Relaxed point defects in Bi7Ta3O18 (C2/m)

Each is one defect in a periodic cell, named by the atoms that it adds and removes. Nearby atoms may have rearranged, and its site needn't be the most stable one. Unless it was free, the lattice is the bulk crystal's, which may come from another functional.

Ru in place of one Ta atom (Bi28O72RuTa11, charge +3), loosely relaxed in r2SCAN:
112
Lattice="0.4301 -7.6121 -6.6462 0.4301 7.6121 -6.6462 16.145 -3.8061 0.0061" pbc="T T T"
O 10.916 -2.153 -12.886
Bi 2.454 -0.012 -12.307
O 4.556 -0.024 -12.219
Bi 12.215 -3.798 -12.119
O 8.605 -1.633 -11.35
O 3.054 -2.204 -11.167
Bi 5.365 -1.89 -11.037
O 12.996 -1.575 -10.966
Ta 15.03 -1.893 -10.762
Ta 15.026 -5.698 -10.742
O 14.569 -3.796 -10.397
Bi 8.773 -3.708 -10.217
O 6.568 -3.798 -10.01
O 11.272 -3.786 -10.049
O 0.656 1.697 -9.987
O 16.779 -5.501 -9.948
O 6.165 -0.019 -9.883
O 10.866 -0.007 -9.928
Bi 8.66 -0.1 -9.716
O 2.866 -0.009 -9.539
Ta 2.405 -1.911 -9.172
Ta 2.409 1.893 -9.192
O 4.442 -5.408 -8.976
O 4.439 -2.229 -8.969
O 4.461 2.196 -8.98
Bi 12.029 -5.667 -8.895
Bi 12.07 -1.916 -8.898
Bi 12.048 1.912 -8.872
O 14.341 -5.991 -8.76
O 2.127 -3.811 -8.795
O 14.38 -1.6 -8.768
O 14.373 1.618 -8.756
O 2.174 3.803 -8.812
O 8.826 -2.172 -8.582
O 8.805 2.245 -8.581
O 9.009 -5.408 -8.393
Bi 5.731 -3.801 -7.865
Bi 5.699 3.772 -7.9
Bi 5.219 -0.007 -7.813
O 12.88 -3.779 -7.715
Bi 14.982 -3.793 -7.627
Bi 14.795 -7.606 -7.268
O 2.125 -6.096 -7.329
O 2.132 -1.532 -7.318
Bi 14.807 0.006 -7.254
O 2.121 1.524 -7.335
O 2.117 6.078 -7.332
O 6.717 -6.002 -7.212
O 12.711 -7.604 -7.14
O 12.731 0.012 -7.142
O 6.517 -1.65 -7.044
O 8.927 -0.013 -6.976
O 6.559 1.574 -7.012
O 9.005 -7.566 -6.846
Ru 8.503 -5.71 -6.641
Ta 8.484 -1.895 -6.612
Ta 8.502 1.902 -6.643
O 8 -3.851 -6.436
O 10.443 2.233 -6.271
O 8.077 3.819 -6.308
O 10.342 -2.317 -6.177
O 10.287 -5.416 -6.07
O 4.293 -3.812 -6.147
O 4.273 3.795 -6.146
O 14.873 -9.884 -5.97
O 14.88 -5.321 -5.959
Bi 2.208 -3.812 -6.019
O 14.887 -2.271 -5.956
O 14.883 2.283 -5.954
Bi 2.197 3.803 -6.033
Bi 2.019 0.012 -5.647
O 4.123 0.009 -5.563
Bi 11.273 -7.616 -5.423
Bi 11.79 -3.753 -5.374
Bi 11.307 0.035 -5.388
O 7.991 -6.009 -4.891
O 8.071 -1.524 -4.719
O 8.196 1.562 -4.703
O 14.877 -7.606 -4.495
O 2.664 -5.425 -4.527
O 2.65 -2.216 -4.514
O 14.83 0.004 -4.477
O 2.632 2.189 -4.532
Bi 4.977 -5.75 -4.392
Bi 4.987 -1.901 -4.418
Bi 4.959 1.896 -4.416
O 12.563 -6.01 -4.312
O 12.537 -1.665 -4.341
O 12.544 1.612 -4.307
Ta 14.585 -5.709 -4.11
Ta 14.606 -1.901 -4.094
O 14.134 -3.804 -3.745
Bi 8.342 -3.823 -3.493
O 6.105 -3.814 -3.439
O 10.822 -3.806 -3.371
O 16.356 -5.491 -3.314
O 5.753 0.002 -3.269
O 0.219 1.686 -3.329
O 10.469 0.009 -3.204
Bi 8.231 0.018 -3.146
O 2.439 -0.001 -2.897
Ta 1.969 -1.904 -2.548
Ta 1.991 1.905 -2.531
O 4.037 -2.14 -2.301
Bi 11.589 -1.904 -2.224
O 13.925 -1.588 -2.128
O 8.503 -2.281 -1.92
Bi 4.786 -0.049 -1.264
O 12.451 -3.814 -1.078
Bi 14.554 -3.817 -0.994
O 6.232 -1.486 -0.462
Ta 8.088 -1.914 -0.027

Ru in place of one Ta atom (Bi28O72RuTa11, charge -2, atomic moments summing to 1 μB), loosely relaxed in r2SCAN:
112
Lattice="0.4301 -7.6121 -6.6462 0.4301 7.6121 -6.6462 16.145 -3.8061 0.0061" pbc="T T T"
O 10.946 -2.298 -13.016
Bi 2.395 0.026 -12.201
O 4.508 -0.033 -12.24
Bi 12.285 -3.776 -12.025
O 8.747 -1.544 -11.447
O 3.071 -2.213 -11.162
Bi 5.287 -1.912 -11.104
O 12.955 -1.615 -10.905
Ta 14.931 -5.737 -10.643
Ta 15.084 -1.918 -10.64
Bi 8.792 -3.76 -10.253
O 14.536 -3.827 -10.282
O 6.538 -3.856 -10.052
O 16.783 -5.524 -10.005
O 11.193 -3.79 -10.021
O 6.087 -0.03 -9.971
O 16.758 -2.103 -9.89
Bi 8.668 -0.039 -9.813
O 10.87 0.034 -9.722
O 2.853 -0.059 -9.563
Ta 2.393 -1.875 -9.237
Ru 2.472 1.916 -9.204
O 4.419 -5.391 -8.974
O 4.46 -2.205 -8.965
O 4.495 2.184 -8.959
Bi 12.042 -1.856 -8.778
O 14.47 -6.015 -8.667
Bi 11.59 -5.59 -8.688
O 9.227 -5.35 -8.658
O 2.127 -3.813 -8.749
O 8.908 -2.233 -8.67
O 14.331 -1.58 -8.701
O 14.466 1.606 -8.678
Bi 11.587 2.035 -8.675
O 9.217 2.267 -8.654
O 2.148 3.877 -8.724
Bi 5.715 -3.763 -7.915
Bi 5.231 0 -7.934
Bi 5.702 3.83 -7.926
Bi 14.934 -3.893 -7.601
O 12.839 -3.785 -7.64
O 2.069 -6.066 -7.281
O 6.774 -6.056 -7.344
O 2.089 -1.546 -7.319
O 6.759 1.545 -7.33
O 2.008 6.137 -7.309
Bi 14.776 -7.603 -7.188
Bi 14.775 0.037 -7.206
O 2.132 1.646 -7.236
O 12.692 -7.672 -7.075
O 9.074 -7.626 -7.082
O 6.652 -1.558 -7.148
O 9.063 -0.013 -7.077
O 12.689 -0.041 -7.08
Ta 8.574 -5.719 -6.712
Ta 8.581 -1.89 -6.727
Ta 8.569 1.898 -6.713
O 10.587 -5.369 -6.402
O 8.113 -3.822 -6.442
O 10.589 2.233 -6.4
O 8.115 3.793 -6.44
O 10.493 -2.286 -6.325
O 4.226 -3.808 -6.165
Bi 2.111 3.703 -6.193
O 4.212 3.799 -6.184
Bi 2.153 -3.781 -6.042
O 14.895 -9.942 -5.865
O 14.815 -5.349 -5.899
O 14.863 -2.336 -5.873
O 14.786 2.261 -5.895
Bi 1.972 0.035 -5.727
O 4.078 -0.004 -5.59
Bi 11.832 -3.798 -5.386
Bi 11.334 -7.599 -5.281
Bi 11.313 0.023 -5.302
O 8.335 -6.114 -4.85
O 8.264 -1.542 -4.801
O 8.338 1.502 -4.85
O 2.619 -5.45 -4.546
O 2.623 -2.208 -4.501
O 2.577 2.205 -4.518
O 14.829 -7.612 -4.412
Bi 4.875 -5.718 -4.395
Bi 4.861 -1.869 -4.423
O 14.831 -0.019 -4.418
Bi 4.842 1.911 -4.384
O 12.534 -6.016 -4.283
O 12.543 -1.597 -4.256
O 12.532 1.577 -4.266
Ta 14.514 -5.731 -4.003
Ta 14.567 -1.915 -4.046
O 14.085 -3.809 -3.655
Bi 8.357 -3.749 -3.615
O 16.348 -5.449 -3.351
O 6.095 -3.825 -3.43
O 10.757 -3.774 -3.367
O 16.329 -2.135 -3.26
O 5.649 0.007 -3.313
Bi 8.232 -0.032 -3.165
O 10.432 0.019 -3.089
O 2.456 0.027 -2.843
Ta 1.907 -1.909 -2.493
Ta 1.946 1.896 -2.497
O 4.027 -2.139 -2.297
Bi 11.607 -1.857 -2.101
O 8.467 -2.229 -2.029
O 13.921 -1.588 -2.048
Bi 4.817 -0.015 -1.253
O 12.416 -3.771 -0.985
Bi 14.521 -3.863 -0.924
O 6.231 -1.533 -0.471
Ta 8.162 -1.889 -0.082

Ru in place of one Ta atom (Bi28O72RuTa11, atomic moments summing to 2.8 μB), loosely relaxed in r2SCAN:
112
Lattice="0.4301 -7.6121 -6.6462 0.4301 7.6121 -6.6462 16.145 -3.8061 0.0061" pbc="T T T"
O 10.975 -2.256 -13.035
Bi 2.401 -0.024 -12.266
O 4.498 -0.02 -12.197
Bi 12.251 -3.819 -12.07
O 8.752 -1.572 -11.463
O 3.036 -2.211 -11.155
Bi 5.326 -1.903 -11.012
O 12.987 -1.595 -10.937
Ta 14.938 -5.729 -10.693
Ta 14.979 -1.901 -10.716
O 14.554 -3.812 -10.303
Bi 8.772 -3.738 -10.27
O 6.511 -3.833 -10.025
O 11.174 -3.784 -10.035
O 0.653 -1.684 -9.986
O 16.762 -2.122 -9.908
O 6.086 -0.023 -9.902
Bi 8.698 -0.04 -9.823
O 10.895 0.011 -9.772
O 2.834 -0.003 -9.503
Ta 2.358 -1.907 -9.165
Ta 2.368 1.891 -9.15
O 4.406 -5.423 -8.963
O 4.409 -2.195 -8.962
O 4.409 2.195 -8.968
O 2.108 -3.814 -8.756
Bi 11.988 -1.883 -8.793
Bi 11.852 1.968 -8.796
O 2.119 3.801 -8.757
O 14.46 -5.995 -8.707
Bi 11.559 -5.604 -8.675
O 9.195 -5.371 -8.656
O 8.922 -2.186 -8.714
O 14.342 -1.609 -8.71
O 14.354 1.619 -8.695
O 9.081 2.25 -8.681
Bi 5.753 -3.828 -7.863
Bi 5.73 3.802 -7.875
Bi 5.27 -0.026 -7.838
Bi 14.919 -3.865 -7.656
O 12.823 -3.796 -7.66
Bi 14.762 -7.58 -7.26
O 2.071 -6.088 -7.286
O 6.762 -6.011 -7.304
O 2.045 -1.535 -7.303
O 2.075 1.524 -7.29
O 2.057 6.07 -7.294
Bi 14.765 0.002 -7.241
O 6.687 1.574 -7.231
O 9.053 -7.602 -7.06
O 12.678 -7.624 -7.115
O 6.641 -1.598 -7.131
O 9.022 -0.011 -7.131
O 12.684 -0.033 -7.116
Ru 8.612 -5.717 -6.749
Ta 8.584 -1.912 -6.735
Ta 8.585 1.891 -6.747
O 8.138 -3.83 -6.509
O 8.115 3.802 -6.459
O 10.561 -5.399 -6.403
O 10.534 -2.274 -6.421
O 10.569 2.229 -6.401
O 4.224 -3.843 -6.131
O 4.221 3.771 -6.138
Bi 2.152 -3.835 -6.026
Bi 2.151 3.795 -6.023
O 14.876 -9.94 -5.89
O 14.827 -5.334 -5.903
O 14.859 -2.31 -5.903
O 14.883 2.291 -5.906
Bi 1.95 -0.018 -5.642
O 4.045 -0.019 -5.548
Bi 11.284 -7.604 -5.357
Bi 11.823 -3.759 -5.416
Bi 11.301 0.043 -5.34
O 8.29 -6.044 -4.903
O 8.357 1.503 -4.858
O 8.337 -1.52 -4.842
O 2.586 -5.426 -4.498
O 2.582 -2.218 -4.497
O 2.582 2.193 -4.495
O 14.866 -7.616 -4.398
Bi 4.901 -5.719 -4.362
Bi 4.884 -1.908 -4.377
O 14.866 -0.009 -4.426
Bi 4.879 1.893 -4.372
O 12.538 -6.028 -4.278
O 12.541 -1.613 -4.305
O 12.57 1.583 -4.349
Ta 14.559 -1.902 -4.071
Ta 14.518 -5.722 -4.05
O 14.11 -3.809 -3.674
Bi 8.374 -3.828 -3.6
O 6.089 -3.828 -3.393
O 10.789 -3.796 -3.388
O 16.326 -5.49 -3.276
O 16.331 -2.132 -3.268
O 5.644 -0.026 -3.283
Bi 8.244 -0.012 -3.193
O 10.453 0.022 -3.115
O 2.392 -0.006 -2.853
Ta 1.926 -1.902 -2.51
Ta 1.939 1.892 -2.499
O 3.982 -2.176 -2.303
Bi 11.561 -1.877 -2.147
O 13.905 -1.584 -2.081
O 8.533 -2.232 -2.033
Bi 4.882 -0.018 -1.201
Bi 14.527 -3.851 -0.958
O 12.428 -3.791 -1.007
O 6.237 -1.58 -0.517
Ta 8.179 -1.895 -0.111

Ru in place of one Ta atom (Bi28O72RuTa11, charge +2, atomic moments summing to 0.9 μB), loosely relaxed in r2SCAN:
112
Lattice="0.4301 -7.6121 -6.6462 0.4301 7.6121 -6.6462 16.145 -3.8061 0.0061" pbc="T T T"
O 10.9 -2.189 -12.905
Bi 2.446 -0.007 -12.303
O 4.545 -0.006 -12.235
Bi 12.206 -3.803 -12.114
O 8.627 -1.602 -11.355
O 3.055 -2.199 -11.182
Bi 5.385 -1.882 -11.047
O 12.999 -1.582 -10.958
Ta 15.024 -1.895 -10.754
Ta 15.026 -5.701 -10.744
O 14.58 -3.8 -10.38
Bi 8.758 -3.727 -10.222
O 6.538 -3.791 -10.09
O 16.786 -5.508 -9.958
O 11.276 -3.787 -10.045
O 0.651 1.703 -9.979
O 6.164 -0.017 -9.889
O 10.896 -0.013 -9.849
Bi 8.673 -0.076 -9.709
O 2.856 -0.005 -9.558
Ta 2.415 -1.91 -9.182
Ta 2.412 1.897 -9.192
O 4.445 -5.407 -8.983
O 4.437 -2.223 -8.978
O 4.448 2.202 -8.987
Bi 12.038 -5.687 -8.885
Bi 12.054 -1.922 -8.889
Bi 12.045 1.907 -8.867
O 14.358 -5.996 -8.755
O 2.135 -3.81 -8.803
O 14.382 -1.606 -8.755
O 14.376 1.611 -8.753
O 2.161 3.805 -8.81
O 8.795 -2.207 -8.57
O 8.799 2.246 -8.577
O 8.847 -5.369 -8.433
Bi 5.735 -3.815 -7.888
Bi 5.712 3.793 -7.896
Bi 5.227 -0.001 -7.82
O 12.892 -3.798 -7.702
Bi 14.991 -3.797 -7.631
Bi 14.788 -7.603 -7.258
O 2.116 -6.092 -7.338
O 2.127 -1.527 -7.331
Bi 14.811 0.004 -7.255
O 2.119 1.518 -7.339
O 2.112 6.084 -7.339
O 12.71 -7.587 -7.127
O 6.646 -6.006 -7.073
O 12.736 0.018 -7.136
O 6.529 -1.613 -7.016
O 8.933 -0.011 -6.966
O 6.554 1.573 -7.005
O 8.962 -7.576 -6.929
Ru 8.499 -5.709 -6.637
Ta 8.48 -1.905 -6.611
Ta 8.5 1.904 -6.641
O 8.038 -3.841 -6.345
O 10.444 2.234 -6.272
O 8.068 3.819 -6.311
O 10.347 -5.41 -6.2
O 4.296 -3.831 -6.162
O 10.393 -2.263 -6.217
O 4.27 3.79 -6.154
O 14.88 -9.89 -5.96
O 14.891 -5.326 -5.953
Bi 2.218 -3.815 -6.031
O 14.894 -2.276 -5.952
O 14.888 2.288 -5.952
Bi 2.195 3.803 -6.033
Bi 2.017 0 -5.648
O 4.115 0.003 -5.571
Bi 11.269 -7.605 -5.4
Bi 11.758 -3.776 -5.414
Bi 11.291 0.015 -5.395
O 8.142 -6.049 -4.841
O 8.117 -1.533 -4.704
O 8.194 1.562 -4.703
O 14.871 -7.607 -4.489
O 2.649 -5.421 -4.536
O 2.645 -2.212 -4.529
O 14.844 0.002 -4.481
O 2.631 2.196 -4.537
Bi 4.972 -5.731 -4.405
Bi 4.988 -1.888 -4.414
Bi 4.965 1.899 -4.424
O 12.561 -6.009 -4.306
O 12.55 -1.65 -4.329
O 12.558 1.606 -4.302
Ta 14.587 -5.707 -4.105
Ta 14.598 -1.902 -4.096
O 14.148 -3.805 -3.733
Bi 8.335 -3.822 -3.51
O 6.1 -3.805 -3.448
O 10.816 -3.799 -3.378
O 0.215 -1.693 -3.325
O 5.761 -0.005 -3.263
O 0.217 1.694 -3.325
O 10.475 0.001 -3.198
Bi 8.237 0.018 -3.128
O 2.429 0 -2.912
Ta 1.98 -1.903 -2.547
Ta 1.99 1.903 -2.539
O 4.025 -2.157 -2.315
Bi 11.59 -1.916 -2.23
O 13.931 -1.593 -2.116
O 8.453 -2.276 -1.928
Bi 4.815 -0.026 -1.227
O 12.461 -3.808 -1.074
Bi 14.559 -3.805 -0.995
O 6.177 -1.541 -0.418
Ta 8.089 -1.9 -0.024

As in place of one O atom (AsBi28O71Ta12, charge -1), loosely relaxed in r2SCAN:
112
Lattice="0.4301 -7.6121 -6.6462 0.4301 7.6121 -6.6462 16.145 -3.8061 0.0061" pbc="T T T"
Ta 8.837 -1.92 -13.138
O 10.679 -2.272 -12.627
O 4.609 -0.005 -12.29
Bi 2.511 0.002 -12.232
Bi 12.113 -3.942 -12.069
Bi 5.753 -1.851 -11.252
O 3.063 -2.178 -11.215
O 8.23 -1.574 -11.226
O 13.135 -1.561 -11.131
Ta 15.145 -1.913 -10.898
Ta 15.102 -5.71 -10.824
O 14.595 -3.802 -10.555
O 6.493 -3.849 -10.222
O 11.217 -4.091 -10.091
Bi 8.72 -3.879 -10.092
O 10.918 -0.002 -10.065
O 0.708 1.638 -10.06
O 0.684 -1.619 -10.044
O 6.277 -0.005 -9.866
Bi 8.646 -0.002 -9.676
O 2.926 -0.004 -9.613
Ta 2.474 -1.918 -9.232
Ta 2.49 1.911 -9.229
O 4.428 -5.386 -8.965
Bi 12.183 -1.925 -9.038
Bi 12.195 1.928 -9.023
O 2.086 -3.811 -8.91
O 4.417 -2.225 -8.901
O 14.505 -1.607 -8.911
O 14.508 1.601 -8.911
O 4.429 2.213 -8.892
O 2.123 3.806 -8.912
O 14.519 -5.973 -8.813
Bi 12.195 -5.725 -8.839
O 8.529 -5.326 -8.384
O 8.522 -2.288 -8.427
O 8.515 2.288 -8.428
Bi 5.685 -3.811 -7.978
Bi 5.693 3.809 -7.975
Bi 5.149 -0.005 -7.86
O 13.005 -3.725 -7.765
Bi 15.106 -3.755 -7.741
Bi 15.028 -7.609 -7.365
O 2.141 -6.096 -7.377
O 2.069 -1.49 -7.405
Bi 15.167 -0.005 -7.434
O 2.054 1.483 -7.407
O 2.131 6.091 -7.379
O 12.978 -7.611 -7.161
As 12.62 -0.007 -7.136
O 8.817 -7.613 -6.751
O 6.363 -6.044 -6.796
O 6.374 -1.554 -6.762
O 8.786 -0.001 -6.845
O 6.378 1.544 -6.758
Ta 8.406 -5.693 -6.493
Ta 8.339 -1.91 -6.545
Ta 8.335 1.907 -6.547
O 4.34 -3.802 -6.165
O 10.279 2.198 -6.159
O 4.344 3.805 -6.162
O 15.109 -9.917 -6.081
O 15.105 -5.302 -6.08
O 7.913 -3.8 -6.117
O 10.27 -2.2 -6.145
O 7.918 3.796 -6.112
O 10.245 -5.335 -5.982
Bi 2.255 -3.864 -6
O 15.051 -2.236 -6.037
O 15.059 2.232 -6.037
Bi 2.256 3.861 -6.004
Bi 1.974 -0.008 -5.714
O 4.073 0 -5.693
Bi 11.386 -7.617 -5.477
Bi 11.675 -3.671 -5.424
Bi 10.94 0.016 -5.119
O 15.038 -7.611 -4.627
O 7.8 -6.042 -4.58
Bi 5.326 -5.771 -4.607
O 2.653 -5.438 -4.57
O 2.666 -2.214 -4.576
Bi 5.033 -1.897 -4.561
O 2.651 2.21 -4.572
O 12.706 -6.046 -4.488
O 8.07 -1.556 -4.549
O 14.989 -0.001 -4.48
O 8.097 1.55 -4.548
Bi 5.015 1.892 -4.548
Ta 14.698 -5.702 -4.259
O 12.604 -1.566 -4.277
O 12.595 1.566 -4.278
Ta 14.652 -1.9 -4.184
O 14.171 -3.811 -3.905
O 6.064 -3.769 -3.576
Bi 8.29 -3.737 -3.445
O 10.791 -3.519 -3.44
O 0.278 -1.637 -3.407
O 0.254 1.613 -3.393
O 5.781 0.005 -3.244
Bi 8.094 -0.002 -2.974
O 2.497 -0.001 -2.943
O 10.511 -0.008 -2.834
Ta 2.027 -1.904 -2.58
Ta 2.007 1.901 -2.582
O 4.011 -2.223 -2.315
Bi 11.769 -1.887 -2.192
O 14.097 -1.636 -2.165
O 8.101 -2.294 -1.736
Bi 4.698 0 -1.214
O 12.588 -3.891 -1.112
Bi 14.69 -3.856 -1.072
O 5.937 -1.57 -0.152

As in place of one O atom (AsBi28O71Ta12, charge +1), loosely relaxed in r2SCAN:
112
Lattice="0.4301 -7.6121 -6.6462 0.4301 7.6121 -6.6462 16.145 -3.8061 0.0061" pbc="T T T"
Ta 8.895 -1.917 -13.255
O 10.806 -2.304 -12.975
Bi 2.429 -0.09 -12.301
O 4.545 -0.047 -12.252
Bi 12.146 -3.847 -12.055
O 8.605 -1.575 -11.321
O 3.114 -2.192 -11.212
Bi 5.479 -1.847 -11.156
O 13.02 -1.614 -10.963
Ta 15.175 -5.664 -10.772
Ta 15.027 -1.893 -10.801
O 14.563 -3.811 -10.441
Bi 8.741 -3.808 -10.239
O 6.552 -3.887 -10.087
O 0.759 -1.604 -10.004
O 11.277 -3.708 -9.938
O 16.759 -2.157 -9.928
O 6.188 -0.001 -9.921
O 10.961 -0.005 -9.769
Bi 8.702 0.001 -9.727
O 2.918 -0.001 -9.541
Ta 2.491 -1.92 -9.177
Ta 2.383 1.883 -9.203
O 4.431 -5.414 -9.016
O 4.467 -2.225 -8.996
O 4.423 2.199 -8.989
O 14.401 -5.987 -8.914
O 2.124 -3.819 -8.858
Bi 12.036 -1.955 -8.864
Bi 12.042 2.029 -8.949
O 2.133 3.795 -8.852
O 14.438 1.6 -8.821
O 14.363 -1.572 -8.74
O 9.165 -5.352 -8.554
O 8.733 -2.272 -8.572
Bi 11.475 -5.632 -8.473
O 8.913 2.282 -8.473
Bi 5.653 -3.863 -7.956
Bi 5.182 0.028 -7.887
Bi 5.749 3.795 -7.907
Bi 14.945 -3.787 -7.664
O 12.854 -3.759 -7.596
Bi 14.812 -7.472 -7.387
O 2.117 -6.111 -7.357
Bi 15.186 -0.026 -7.388
O 2.136 6.088 -7.37
O 6.684 -6.066 -7.258
O 2.134 -1.548 -7.343
O 2.104 1.512 -7.344
O 12.736 -7.509 -7.117
O 6.512 1.596 -7.123
O 8.943 -7.647 -6.971
O 6.51 -1.54 -6.926
O 8.931 -0.025 -6.936
Ta 8.367 -1.953 -6.696
Ta 8.49 -5.754 -6.636
As 12.746 0.624 -6.573
Ta 8.439 1.894 -6.596
O 10.561 -5.416 -6.366
O 8.042 -3.846 -6.324
O 10.448 -2.268 -6.332
O 7.925 3.798 -6.284
O 4.222 -3.872 -6.185
O 4.331 3.762 -6.15
Bi 2.149 -3.861 -6.051
O 14.97 -9.9 -5.96
O 14.932 -5.334 -6.015
O 14.943 -2.227 -5.966
O 15.348 2.332 -5.953
Bi 2.252 3.778 -6.009
O 10.228 2.235 -5.886
Bi 2.006 0 -5.657
O 4.105 -0.023 -5.618
Bi 11.826 -3.739 -5.365
Bi 11.329 -7.613 -5.339
Bi 10.731 -0.36 -5.167
O 12.89 1.58 -5.021
O 8.316 -6.104 -4.759
O 8.339 -1.555 -4.701
O 7.849 1.486 -4.712
O 2.624 -2.242 -4.557
O 2.609 2.164 -4.557
O 14.918 -7.611 -4.473
O 2.594 -5.425 -4.534
Bi 4.921 -1.943 -4.473
O 12.617 -6.027 -4.387
Bi 4.918 -5.701 -4.398
O 15.014 0.01 -4.402
Bi 5.048 1.847 -4.445
O 12.533 -1.599 -4.255
Ta 14.629 -5.695 -4.139
Ta 14.59 -1.854 -4.103
O 14.124 -3.801 -3.809
O 6.044 -3.864 -3.524
Bi 8.339 -3.791 -3.479
O 10.74 -3.573 -3.383
O 0.241 -1.658 -3.372
O 16.341 -2.182 -3.307
O 5.7 -0.08 -3.274
Bi 8.072 -0.044 -3.062
O 2.444 -0.012 -2.947
O 10.427 0.002 -2.85
Ta 1.997 -1.92 -2.57
Ta 1.964 1.878 -2.568
O 4.007 -2.185 -2.348
Bi 11.656 -1.855 -2.108
O 13.97 -1.568 -2.12
O 8.103 -2.267 -1.908
Bi 4.751 -0.051 -1.211
O 12.508 -3.828 -0.96
Bi 14.627 -3.813 -0.979
O 6.026 -1.533 -0.212

As in place of one O atom (AsBi28O71Ta12, charge +3), loosely relaxed in r2SCAN:
112
Lattice="0.4301 -7.6121 -6.6462 0.4301 7.6121 -6.6462 16.145 -3.8061 0.0061" pbc="T T T"
O 10.976 -2.279 -13.006
Bi 2.402 0.008 -12.303
O 4.503 0.023 -12.238
Bi 12.265 -3.811 -12.086
O 8.714 -1.542 -11.457
O 3.097 -2.151 -11.155
Bi 5.361 -1.855 -11.053
O 12.915 -1.661 -10.849
Ta 14.941 -5.798 -10.556
Ta 14.923 -1.935 -10.636
O 14.595 -3.875 -10.267
Bi 8.751 -3.765 -10.279
O 0.686 -1.678 -10.071
O 6.55 -3.762 -9.996
O 11.209 -3.794 -10.029
O 6.056 0.05 -9.979
O 16.707 -2.064 -9.827
Bi 8.611 -0.014 -9.845
O 10.827 0.012 -9.72
O 2.84 0.022 -9.524
Ta 2.376 -1.877 -9.171
Ta 2.391 1.911 -9.167
O 4.427 -5.407 -8.962
O 4.424 -2.163 -8.961
O 4.415 2.217 -8.989
O 2.132 -3.782 -8.772
Bi 11.715 -2 -8.848
Bi 11.439 2.058 -8.804
O 2.131 3.821 -8.764
Bi 11.488 -5.643 -8.659
O 9.212 -5.364 -8.66
O 14.268 -1.709 -8.652
O 14.544 -6.097 -8.649
O 9.243 -2.238 -8.64
O 14.529 1.664 -8.554
O 9.193 2.252 -8.642
Bi 5.688 -3.768 -7.905
Bi 5.28 0.014 -7.924
Bi 5.726 3.838 -7.93
Bi 14.827 -4.073 -7.667
O 12.727 -3.933 -7.692
O 6.786 -1.555 -7.431
O 6.771 1.567 -7.417
O 6.755 -6.078 -7.316
O 2.068 -6.041 -7.291
O 2.01 -1.504 -7.327
Bi 15.59 -0.83 -7.271
O 2.126 1.53 -7.308
O 2.082 6.089 -7.308
O 9.134 -7.618 -7.058
O 12.64 -7.638 -7.077
Bi 14.72 -7.641 -7.045
As 13.783 1.106 -7.029
O 9.113 0 -6.908
Ta 8.546 -5.733 -6.716
Ta 8.59 -1.894 -6.729
Ta 8.533 1.901 -6.668
O 8.121 -3.821 -6.473
O 8.105 3.814 -6.451
O 10.598 -5.384 -6.395
O 10.496 -2.251 -6.185
O 10.487 2.225 -6.216
O 4.187 -3.779 -6.147
O 4.334 3.832 -6.099
Bi 2.123 -3.791 -6.044
O 14.667 2.264 -5.96
Bi 2.277 3.889 -5.989
O 14.866 -2.341 -5.877
O 14.792 -9.905 -5.848
O 14.695 -5.4 -5.848
Bi 1.975 0.021 -5.651
O 4.071 0.026 -5.566
Bi 11.827 -3.813 -5.402
Bi 11.27 -7.603 -5.312
Bi 11.316 0.005 -5.31
O 8.338 -6.111 -4.838
O 8.048 -1.582 -4.846
O 8.027 1.561 -4.834
O 2.548 -5.401 -4.518
O 2.569 -2.172 -4.516
O 2.591 2.22 -4.496
Bi 4.842 -5.683 -4.425
Bi 4.85 -1.892 -4.419
O 14.947 -0.021 -4.431
Bi 4.888 1.895 -4.382
O 14.75 -7.637 -4.339
O 12.603 1.519 -4.26
O 12.581 -1.58 -4.208
O 12.485 -6.008 -4.142
Ta 14.462 -5.733 -3.968
Ta 14.552 -1.866 -3.989
O 14.152 -3.789 -3.604
Bi 8.294 -3.718 -3.647
O 6.079 -3.789 -3.427
O 10.735 -3.729 -3.404
O 10.327 0.003 -3.448
O 16.317 -5.505 -3.319
O 5.639 -0.009 -3.305
O 16.323 -2.122 -3.223
Bi 8.105 -0.036 -3.246
O 2.395 0.016 -2.848
Ta 1.912 -1.886 -2.54
Ta 1.959 1.919 -2.507
O 3.984 -2.175 -2.334
Bi 11.445 -1.906 -2.124
O 8.581 -2.222 -2.037
O 13.951 -1.578 -2.01
Bi 4.812 -0.022 -1.241
O 12.4 -3.696 -1.073
Bi 14.528 -3.581 -1.077
O 6.27 -1.543 -0.568
Ta 8.163 -1.884 -0.103
